Relaxed structures: P63/mmc Zn(0001) on F-43m BeS(111)B

7 cells of Zn(0001) on 4 of BeS(111)B, with [1-540] along [10-1]; the film is strained by −1.0% and −1.0% in the plane and +2.6% along its normal. The learned potential PET-MAD placed the film on the substrate, for up to three pairs of terminations. DFT then relaxed up to 6 Å on each side of the interface, with the rest of the substrate held and the rest of the film rigid, and the same atoms of each slab alone.

The interface (Be32S32Zn35), relaxed in r2SCAN+rVV10:
99
Lattice="6.8798 0 0 -3.4399 5.9581 0 0 0 46.08" pbc="T T F"
Be 1.721 1.104 6.854
S -0.061 1.952 6.939
S 3.503 1.951 6.939
Be 0.097 3.919 6.853
Be 3.347 3.92 6.854
S 1.722 5.04 6.939
S -1.717 4.966 6.96
Be -0.001 1.982 9.042
Be 3.446 1.982 9.041
Be 1.723 4.965 9.041
Be -1.718 4.963 9.13
S -0.001 0.001 9.775
S 3.446 0 9.774
S 1.723 2.977 9.78
S 5.162 2.973 9.775
Be 0 0 11.874
Be 3.44 0 11.874
Be -1.72 2.979 11.874
Be 1.72 2.979 11.874
S 1.72 0.993 12.576
S 5.16 0.993 12.576
S 0 3.972 12.576
S 3.44 3.972 12.576
Be 1.72 0.993 14.682
Be 5.16 0.993 14.682
Be 0 3.972 14.682
Be 3.44 3.972 14.682
S 0 1.986 15.385
S 3.44 1.986 15.385
S -1.72 4.965 15.385
S 1.72 4.965 15.385
Be 0 1.986 17.491
Be 3.44 1.986 17.491
Be -1.72 4.965 17.491
Be 1.72 4.965 17.491
S 0 0 18.193
S 3.44 0 18.193
S -1.72 2.979 18.193
S 1.72 2.979 18.193
Be 0 0 20.3
Be 3.44 0 20.3
Be -1.72 2.979 20.3
Be 1.72 2.979 20.3
S 1.72 0.993 21.002
S 5.16 0.993 21.002
S 0 3.972 21.002
S 3.44 3.972 21.002
Be 1.711 0.983 23.107
Be 5.159 0.992 23.088
Be -0.006 3.983 23.107
Be 3.45 3.969 23.107
S -0.015 1.993 23.787
S 3.438 1.97 23.786
S -1.722 4.965 23.841
S 1.732 4.972 23.787
Be 3.467 1.938 25.879
Be -0.059 1.984 25.88
Be 1.745 5.014 25.88
Be -1.723 4.965 25.979
S 1.717 2.979 26.483
S 0.006 0.052 26.649
S 5.106 2.961 26.644
S 0.038 5.923 26.645
Be 1.717 2.978 28.454
Zn -0.008 0.707 28.988
Zn 4.555 2.626 28.982
Zn 0.604 5.614 28.983
Zn 2.414 1.457 30.007
Zn 0.051 3.151 30.005
Zn 2.683 4.342 30.002
Zn -1.727 4.965 30.001
Zn 5.148 1.001 31.184
Zn 2.766 0.15 32.217
Zn 0.704 1.833 32.225
Zn 3.243 2.683 32.229
Zn -1.253 3.492 32.214
Zn 1.224 4.454 32.227
Zn 3.648 5.314 32.2
Zn -0.243 0.722 34.502
Zn 2.214 1.573 34.502
Zn 4.671 2.424 34.502
Zn 0.248 3.275 34.502
Zn 2.705 4.127 34.502
Zn -1.717 4.978 34.502
Zn 0.74 5.829 34.502
Zn 2.702 0.152 36.845
Zn 5.159 1.003 36.845
Zn 0.737 1.854 36.845
Zn 3.194 2.705 36.845
Zn -1.229 3.556 36.845
Zn 1.228 4.408 36.845
Zn 3.685 5.259 36.845
Zn -0.247 0.718 39.268
Zn 2.21 1.569 39.268
Zn 4.667 2.421 39.268
Zn 0.244 3.272 39.268
Zn 2.701 4.123 39.268
Zn -1.722 4.974 39.268
Zn 0.735 5.825 39.268

The strained slab of P63/mmc Zn(0001) alone (Zn35), relaxed in r2SCAN+rVV10:
35
Lattice="6.8798 0 0 -3.4399 5.9581 0 0 0 23.04" pbc="T T F"
Zn -0.251 0.711 6.766
Zn 2.207 1.562 6.763
Zn 4.663 2.415 6.763
Zn 0.24 3.263 6.767
Zn 2.699 4.117 6.769
Zn -1.725 4.968 6.764
Zn 0.731 5.817 6.763
Zn 2.699 0.143 9.184
Zn 5.156 0.994 9.176
Zn 0.733 1.846 9.18
Zn 3.189 2.695 9.183
Zn -1.234 3.547 9.18
Zn 1.223 4.399 9.175
Zn 3.683 5.25 9.182
Zn -0.248 0.713 11.511
Zn 2.209 1.564 11.511
Zn 4.666 2.415 11.511
Zn 0.243 3.266 11.511
Zn 2.7 4.118 11.511
Zn -1.722 4.969 11.511
Zn 0.735 5.82 11.511
Zn 2.697 0.143 13.854
Zn 5.154 0.994 13.854
Zn 0.732 1.845 13.854
Zn 3.189 2.696 13.854
Zn -1.234 3.547 13.854
Zn 1.223 4.399 13.854
Zn 3.68 5.25 13.854
Zn -0.252 0.709 16.277
Zn 2.205 1.56 16.277
Zn 4.662 2.412 16.277
Zn 0.239 3.263 16.277
Zn 2.696 4.114 16.277
Zn -1.727 4.965 16.277
Zn 0.73 5.816 16.277

The interface (Be32S32Zn35), relaxed in r2SCAN+rVV10:
99
Lattice="6.8798 0 0 -3.4399 5.9581 0 0 0 50.4" pbc="T T F"
S 3.459 2.033 7.584
Be 3.447 1.997 9.458
Be 0.004 2.036 10.185
Be -1.67 4.938 10.186
Be 1.678 4.935 10.184
S -3.435 5.955 10.399
S 3.445 0.038 10.456
S 1.755 2.959 10.469
S 5.135 2.96 10.468
Be -1.714 2.978 12.618
Be 1.723 2.978 12.619
Be -3.437 5.956 12.637
Be 0.004 5.957 12.613
S 1.722 0.99 13.276
S 5.165 0.99 13.276
S 0.005 3.972 13.287
S 3.444 3.972 13.277
Be 1.72 0.993 15.402
Be 5.16 0.993 15.402
Be 0 3.972 15.402
Be 3.44 3.972 15.402
S 0 1.986 16.104
S 3.44 1.986 16.104
S -1.72 4.965 16.104
S 1.72 4.965 16.104
Be 0 1.986 18.211
Be 3.44 1.986 18.211
Be -1.72 4.965 18.211
Be 1.72 4.965 18.211
S 0 0 18.913
S 3.44 0 18.913
S -1.72 2.979 18.913
S 1.72 2.979 18.913
Be 0 0 21.019
Be 3.44 0 21.019
Be -1.72 2.979 21.019
Be 1.72 2.979 21.019
S 1.72 0.993 21.721
S 5.16 0.993 21.721
S 0 3.972 21.721
S 3.44 3.972 21.721
Be 1.72 0.993 23.828
Be 5.16 0.993 23.828
Be 0 3.972 23.828
Be 3.44 3.972 23.828
S 0 1.986 24.53
S 3.44 1.986 24.53
S -1.72 4.965 24.53
S 1.72 4.965 24.53
Be -0.003 1.971 26.639
Be 3.436 1.988 26.627
Be -1.737 4.976 26.641
Be 1.732 4.971 26.639
S 6.874 0.002 27.323
S -1.713 2.988 27.333
S 1.705 2.984 27.331
S 0.001 5.947 27.334
Be 3.429 0.435 29.349
Be 2.088 2.758 29.349
Be 4.771 2.784 29.346
Be -3.433 5.95 29.434
S 1.696 0.975 30.198
S 5.177 0.997 30.198
S 3.423 3.996 30.203
Zn 5.014 1.223 32.856
Zn 2.548 0.388 33.208
Zn 0.574 2.086 33.326
Zn 3.048 2.925 33.272
Zn -1.388 3.772 33.338
Zn 1.073 4.651 33.345
Zn 3.525 5.5 33.377
Zn 1.087 0.659 35.729
Zn 3.547 1.502 35.748
Zn -0.89 2.35 35.741
Zn 1.577 3.207 35.732
Zn 4.03 4.05 35.709
Zn -0.39 4.919 35.721
Zn 2.06 5.777 35.738
Zn 2.559 0.372 38.08
Zn 5.016 1.223 38.08
Zn 0.593 2.074 38.08
Zn 3.05 2.925 38.08
Zn -1.373 3.776 38.08
Zn 1.085 4.628 38.08
Zn 3.542 5.479 38.08
Zn 1.081 0.653 40.423
Zn 3.538 1.504 40.423
Zn -0.884 2.355 40.423
Zn 1.573 3.206 40.423
Zn 4.03 4.058 40.423
Zn -0.393 4.909 40.423
Zn 2.064 5.76 40.423
Zn 2.554 0.368 42.846
Zn 5.011 1.219 42.846
Zn 0.589 2.071 42.846
Zn 3.046 2.922 42.846
Zn -1.377 3.773 42.846
Zn 1.08 4.624 42.846
Zn 3.537 5.475 42.846
